Relaxed structures from a DFT study of C2H6 adsorbed on bare Mo(110)

They can include metastable forms and reference structures, such as a clean host or a free molecule. Learned potentials proposed many of the starting structures, and made any amorphous part.

A slab (C2H6Mo64), relaxed in r2SCAN+rVV10 with the first 32 atoms held:
72
Lattice="10.8912 0 0 -3.6304 10.2683 0 0 0 28" pbc="T T F"
Mo 0.908 1.284 5
Mo 3.63 1.284 5
Mo 6.353 1.284 5
Mo 9.076 1.284 5
Mo 0 3.851 5
Mo 2.723 3.851 5
Mo 5.446 3.851 5
Mo 8.168 3.851 5
Mo -0.908 6.418 5
Mo 1.815 6.418 5
Mo 4.538 6.418 5
Mo 7.261 6.418 5
Mo -1.815 8.985 5
Mo 0.908 8.985 5
Mo 3.63 8.985 5
Mo 6.353 8.985 5
Mo 0 0 7.223
Mo 2.723 0 7.223
Mo 5.446 0 7.223
Mo 8.168 0 7.223
Mo -0.908 2.567 7.223
Mo 1.815 2.567 7.223
Mo 4.538 2.567 7.223
Mo 7.261 2.567 7.223
Mo -1.815 5.134 7.223
Mo 0.908 5.134 7.223
Mo 3.63 5.134 7.223
Mo 6.353 5.134 7.223
Mo -2.723 7.701 7.223
Mo 0 7.701 7.223
Mo 2.723 7.701 7.223
Mo 5.446 7.701 7.223
Mo 0.909 1.285 9.457
Mo 3.632 1.282 9.451
Mo 6.355 1.283 9.453
Mo 9.078 1.285 9.458
Mo -0.001 3.852 9.457
Mo 2.722 3.854 9.458
Mo 5.444 3.852 9.454
Mo 8.168 3.85 9.452
Mo -0.906 6.416 9.453
Mo 1.816 6.415 9.458
Mo 4.539 6.416 9.457
Mo 7.261 6.418 9.452
Mo -1.817 8.985 9.453
Mo 0.906 8.986 9.451
Mo 3.628 8.983 9.457
Mo 6.351 8.983 9.458
Mo 5.444 0.003 11.589
Mo 8.17 0.002 11.591
Mo 1.814 2.551 11.573
Mo 4.54 2.558 11.581
Mo 7.259 2.566 11.588
Mo 9.979 2.562 11.586
Mo 0.896 5.138 11.604
Mo 3.642 5.13 11.605
Mo 6.363 5.134 11.582
Mo 9.067 5.134 11.582
Mo -2.721 7.702 11.588
Mo -0.003 7.71 11.581
Mo 2.724 7.717 11.572
Mo 5.451 7.707 11.586
Mo -0.906 10.265 11.589
Mo 7.26 10.267 11.591
H 3.534 4.817 13.969
H 1.007 5.454 13.973
H 3.194 6.392 14.729
H 1.357 3.906 14.78
C 1.538 4.981 14.823
C 3.014 5.319 14.809
H 3.522 4.953 15.704
H 1.042 5.376 15.713

A slab (C2H6Mo64), relaxed in r2SCAN+rVV10 with the first 32 atoms held:
72
Lattice="10.8912 0 0 -3.6304 10.2683 0 0 0 28" pbc="T T F"
Mo 0.908 1.284 5
Mo 3.63 1.284 5
Mo 6.353 1.284 5
Mo 9.076 1.284 5
Mo 0 3.851 5
Mo 2.723 3.851 5
Mo 5.446 3.851 5
Mo 8.168 3.851 5
Mo -0.908 6.418 5
Mo 1.815 6.418 5
Mo 4.538 6.418 5
Mo 7.261 6.418 5
Mo -1.815 8.985 5
Mo 0.908 8.985 5
Mo 3.63 8.985 5
Mo 6.353 8.985 5
Mo 0 0 7.223
Mo 2.723 0 7.223
Mo 5.446 0 7.223
Mo 8.168 0 7.223
Mo -0.908 2.567 7.223
Mo 1.815 2.567 7.223
Mo 4.538 2.567 7.223
Mo 7.261 2.567 7.223
Mo -1.815 5.134 7.223
Mo 0.908 5.134 7.223
Mo 3.63 5.134 7.223
Mo 6.353 5.134 7.223
Mo -2.723 7.701 7.223
Mo 0 7.701 7.223
Mo 2.723 7.701 7.223
Mo 5.446 7.701 7.223
Mo 0.909 1.284 9.457
Mo 3.632 1.282 9.451
Mo 6.355 1.283 9.453
Mo 9.078 1.285 9.458
Mo -0.001 3.852 9.457
Mo 2.721 3.854 9.458
Mo 5.444 3.852 9.453
Mo 8.168 3.85 9.452
Mo -0.906 6.416 9.454
Mo 1.816 6.415 9.458
Mo 4.539 6.416 9.457
Mo 7.261 6.418 9.452
Mo -1.817 8.985 9.453
Mo 0.906 8.986 9.452
Mo 3.628 8.983 9.457
Mo 6.351 8.983 9.458
Mo 5.444 0.004 11.589
Mo 8.17 0.001 11.592
Mo 1.815 2.55 11.572
Mo 4.54 2.559 11.581
Mo 7.259 2.566 11.588
Mo 9.979 2.561 11.585
Mo 0.896 5.138 11.608
Mo 3.643 5.131 11.601
Mo 6.362 5.134 11.583
Mo 9.066 5.134 11.581
Mo -2.722 7.702 11.588
Mo -0.003 7.711 11.58
Mo 2.725 7.717 11.573
Mo 5.45 7.706 11.587
Mo -0.906 10.265 11.589
Mo 7.259 10.266 11.591
H 0.981 5.487 13.93
H 3.51 4.856 14.004
H 1.3 3.893 14.667
C 1.475 4.965 14.775
C 2.949 5.306 14.846
H 3.125 6.382 14.83
H 3.413 4.895 15.745
H 0.935 5.311 15.659

A slab (C2H6Mo64), relaxed in r2SCAN+rVV10 with the first 32 atoms held:
72
Lattice="10.8912 0 0 -3.6304 10.2683 0 0 0 28" pbc="T T F"
Mo 0.908 1.284 5
Mo 3.63 1.284 5
Mo 6.353 1.284 5
Mo 9.076 1.284 5
Mo 0 3.851 5
Mo 2.723 3.851 5
Mo 5.446 3.851 5
Mo 8.168 3.851 5
Mo -0.908 6.418 5
Mo 1.815 6.418 5
Mo 4.538 6.418 5
Mo 7.261 6.418 5
Mo -1.815 8.985 5
Mo 0.908 8.985 5
Mo 3.63 8.985 5
Mo 6.353 8.985 5
Mo 0 0 7.223
Mo 2.723 0 7.223
Mo 5.446 0 7.223
Mo 8.168 0 7.223
Mo -0.908 2.567 7.223
Mo 1.815 2.567 7.223
Mo 4.538 2.567 7.223
Mo 7.261 2.567 7.223
Mo -1.815 5.134 7.223
Mo 0.908 5.134 7.223
Mo 3.63 5.134 7.223
Mo 6.353 5.134 7.223
Mo -2.723 7.701 7.223
Mo 0 7.701 7.223
Mo 2.723 7.701 7.223
Mo 5.446 7.701 7.223
Mo 9.074 1.284 9.449
Mo 0.002 3.85 9.45
Mo 1.817 6.416 9.449
Mo 3.63 8.986 9.45
Mo 0.906 1.284 9.454
Mo 3.628 1.28 9.458
Mo 6.352 1.284 9.456
Mo 2.724 3.85 9.456
Mo 8.169 3.85 9.455
Mo 5.448 3.854 9.457
Mo -0.916 6.424 9.459
Mo 4.537 6.418 9.455
Mo 7.262 6.419 9.457
Mo -1.817 8.983 9.456
Mo 0.909 8.984 9.454
Mo 6.362 8.978 9.459
Mo -0.005 0.018 11.567
Mo 2.731 0.012 11.583
Mo 5.449 0.002 11.589
Mo 8.168 0 11.587
Mo -0.908 2.567 11.588
Mo 1.816 2.571 11.589
Mo 4.538 2.567 11.594
Mo 7.26 2.563 11.589
Mo 0.908 5.134 11.587
Mo 3.627 5.132 11.589
Mo 6.344 5.122 11.582
Mo 9.08 5.117 11.57
Mo 0.019 7.702 11.567
Mo 2.723 7.701 11.588
Mo 5.429 7.7 11.571
Mo -2.722 7.703 11.665
H -1.985 7.168 13.831
H 7.453 8.267 13.851
C -2.67 7.763 14.473
H -1.365 9.483 14.637
H 7.681 7.034 15.08
C -1.888 8.777 15.288
H -1.141 8.285 15.912
H -2.55 9.352 15.937

A slab (C2H6Mo64), relaxed in r2SCAN+rVV10 with the first 32 atoms held:
72
Lattice="10.8912 0 0 -3.6304 10.2683 0 0 0 28" pbc="T T F"
Mo 0.908 1.284 5
Mo 3.63 1.284 5
Mo 6.353 1.284 5
Mo 9.076 1.284 5
Mo 0 3.851 5
Mo 2.723 3.851 5
Mo 5.446 3.851 5
Mo 8.168 3.851 5
Mo -0.908 6.418 5
Mo 1.815 6.418 5
Mo 4.538 6.418 5
Mo 7.261 6.418 5
Mo -1.815 8.985 5
Mo 0.908 8.985 5
Mo 3.63 8.985 5
Mo 6.353 8.985 5
Mo 0 0 7.223
Mo 2.723 0 7.223
Mo 5.446 0 7.223
Mo 8.168 0 7.223
Mo -0.908 2.567 7.223
Mo 1.815 2.567 7.223
Mo 4.538 2.567 7.223
Mo 7.261 2.567 7.223
Mo -1.815 5.134 7.223
Mo 0.908 5.134 7.223
Mo 3.63 5.134 7.223
Mo 6.353 5.134 7.223
Mo -2.723 7.701 7.223
Mo 0 7.701 7.223
Mo 2.723 7.701 7.223
Mo 5.446 7.701 7.223
Mo 6.355 1.283 9.449
Mo 8.169 3.849 9.45
Mo -0.909 6.419 9.449
Mo 0.906 8.985 9.449
Mo 0.91 1.287 9.458
Mo 3.631 1.282 9.454
Mo 9.077 1.283 9.456
Mo -0.002 3.852 9.454
Mo 2.724 3.852 9.456
Mo 5.437 3.857 9.459
Mo 1.824 6.412 9.459
Mo 4.537 6.415 9.457
Mo 7.262 6.417 9.455
Mo -1.817 8.985 9.456
Mo 3.629 8.985 9.455
Mo 6.351 8.982 9.457
Mo 0 0 11.594
Mo 5.446 0 11.588
Mo 8.17 0.004 11.589
Mo 4.543 2.549 11.568
Mo 1.807 2.555 11.582
Mo 7.261 2.567 11.587
Mo 9.98 2.565 11.589
Mo -1.816 5.134 11.588
Mo 0.887 5.133 11.567
Mo 6.369 5.136 11.572
Mo -2.72 7.703 11.589
Mo -0.001 7.702 11.587
Mo 2.718 7.719 11.569
Mo 5.455 7.713 11.582
Mo -0.908 10.264 11.589
Mo 3.631 5.132 11.664
H 2.939 5.738 13.802
H 4.287 4.516 13.889
C 3.55 5.099 14.477
H 2.092 3.506 14.634
H 4.132 5.792 15.085
C 2.653 4.181 15.286
H 1.93 4.755 15.868
H 3.237 3.57 15.976

A slab (C2H6Mo64), relaxed in rev-vdW-DF2 with the first 32 atoms held:
72
Lattice="10.9054 0 0 -3.6351 10.2817 0 0 0 28.0364" pbc="T T F"
Mo 0.909 1.286 5.007
Mo 3.635 1.286 5.007
Mo 6.361 1.286 5.007
Mo 9.088 1.286 5.007
Mo 0 3.856 5.007
Mo 2.727 3.856 5.007
Mo 5.453 3.856 5.007
Mo 8.179 3.856 5.007
Mo -0.909 6.426 5.007
Mo 1.817 6.426 5.007
Mo 4.544 6.426 5.007
Mo 7.27 6.426 5.007
Mo -1.817 8.997 5.007
Mo 0.909 8.997 5.007
Mo 3.635 8.997 5.007
Mo 6.361 8.997 5.007
Mo 0 0 7.232
Mo 2.727 0 7.232
Mo 5.453 0 7.232
Mo 8.179 0 7.232
Mo -0.909 2.57 7.232
Mo 1.817 2.57 7.232
Mo 4.544 2.57 7.232
Mo 7.27 2.57 7.232
Mo -1.817 5.141 7.232
Mo 0.909 5.141 7.232
Mo 3.635 5.141 7.232
Mo 6.361 5.141 7.232
Mo -2.727 7.711 7.232
Mo 0 7.711 7.232
Mo 2.727 7.711 7.232
Mo 5.453 7.711 7.232
Mo 0.91 1.287 9.467
Mo 3.636 1.284 9.463
Mo 6.363 1.285 9.463
Mo 9.089 1.286 9.467
Mo -0.001 3.857 9.467
Mo 2.727 3.858 9.468
Mo 5.451 3.857 9.465
Mo 8.179 3.855 9.463
Mo -0.909 6.426 9.463
Mo 1.819 6.423 9.467
Mo 4.544 6.424 9.467
Mo 7.271 6.426 9.464
Mo -1.819 8.997 9.464
Mo 0.907 8.997 9.462
Mo 3.634 8.996 9.466
Mo 6.36 8.994 9.467
Mo 0 -0.001 11.603
Mo 5.451 0.002 11.602
Mo 8.18 0.002 11.602
Mo 1.815 2.56 11.591
Mo 4.546 2.562 11.593
Mo 7.27 2.57 11.6
Mo 9.994 2.567 11.601
Mo 0.897 5.141 11.601
Mo 3.643 5.138 11.622
Mo 6.37 5.142 11.594
Mo 9.082 5.141 11.598
Mo -2.725 7.712 11.601
Mo -0.002 7.716 11.596
Mo 2.726 7.724 11.587
Mo 5.457 7.716 11.598
Mo -0.907 10.279 11.601
H 3.587 4.808 13.986
H 1.074 5.324 14.229
H 3.304 6.454 14.648
C 3.167 5.381 14.849
C 1.71 5.018 15.085
H 1.572 3.937 15.226
H 3.808 5.11 15.702
H 1.306 5.535 15.969

A slab (C2H6Mo64), relaxed in vdW-DF2 with the first 32 atoms held:
72
Lattice="11.1831 0 0 -3.7277 10.5435 0 0 0 28.7504" pbc="T T F"
Mo 0.932 1.318 5.134
Mo 3.727 1.318 5.134
Mo 6.523 1.318 5.134
Mo 9.319 1.318 5.134
Mo 0 3.954 5.134
Mo 2.796 3.954 5.134
Mo 5.592 3.954 5.134
Mo 8.387 3.954 5.134
Mo -0.932 6.59 5.134
Mo 1.864 6.59 5.134
Mo 4.66 6.59 5.134
Mo 7.456 6.59 5.134
Mo -1.864 9.226 5.134
Mo 0.932 9.226 5.134
Mo 3.727 9.226 5.134
Mo 6.523 9.226 5.134
Mo 0 0 7.417
Mo 2.796 0 7.417
Mo 5.592 0 7.417
Mo 8.387 0 7.417
Mo -0.932 2.636 7.417
Mo 1.864 2.636 7.417
Mo 4.66 2.636 7.417
Mo 7.456 2.636 7.417
Mo -1.864 5.272 7.417
Mo 0.932 5.272 7.417
Mo 3.727 5.272 7.417
Mo 6.523 5.272 7.417
Mo -2.796 7.907 7.417
Mo 0 7.907 7.417
Mo 2.796 7.907 7.417
Mo 5.592 7.907 7.417
Mo 0.933 1.319 9.711
Mo 3.728 1.317 9.709
Mo 6.524 1.317 9.71
Mo 9.32 1.319 9.711
Mo 0 3.955 9.711
Mo 2.796 3.954 9.71
Mo 5.592 3.953 9.709
Mo 8.387 3.954 9.709
Mo -0.932 6.59 9.709
Mo 1.863 6.589 9.711
Mo 4.66 6.589 9.711
Mo 7.455 6.59 9.71
Mo -1.864 9.226 9.71
Mo 0.931 9.226 9.709
Mo 3.727 9.225 9.711
Mo 6.523 9.225 9.711
Mo -0.001 -0.001 11.898
Mo 2.796 -0.001 11.898
Mo 5.591 0.001 11.898
Mo 8.388 0 11.898
Mo 1.863 2.631 11.892
Mo 4.66 2.633 11.895
Mo 7.455 2.635 11.897
Mo 10.25 2.634 11.897
Mo 0.927 5.273 11.898
Mo 3.732 5.271 11.898
Mo 6.527 5.272 11.895
Mo 9.316 5.272 11.896
Mo -2.796 7.908 11.897
Mo -0.001 7.91 11.895
Mo 2.796 7.912 11.893
Mo 5.593 7.909 11.897
H 3.616 5.029 14.918
H 1.107 5.497 14.949
H 1.468 3.97 15.76
C 1.619 5.051 15.811
C 3.115 5.411 15.816
H 3.266 6.493 15.841
H 3.624 4.978 16.68
H 1.119 5.419 16.71
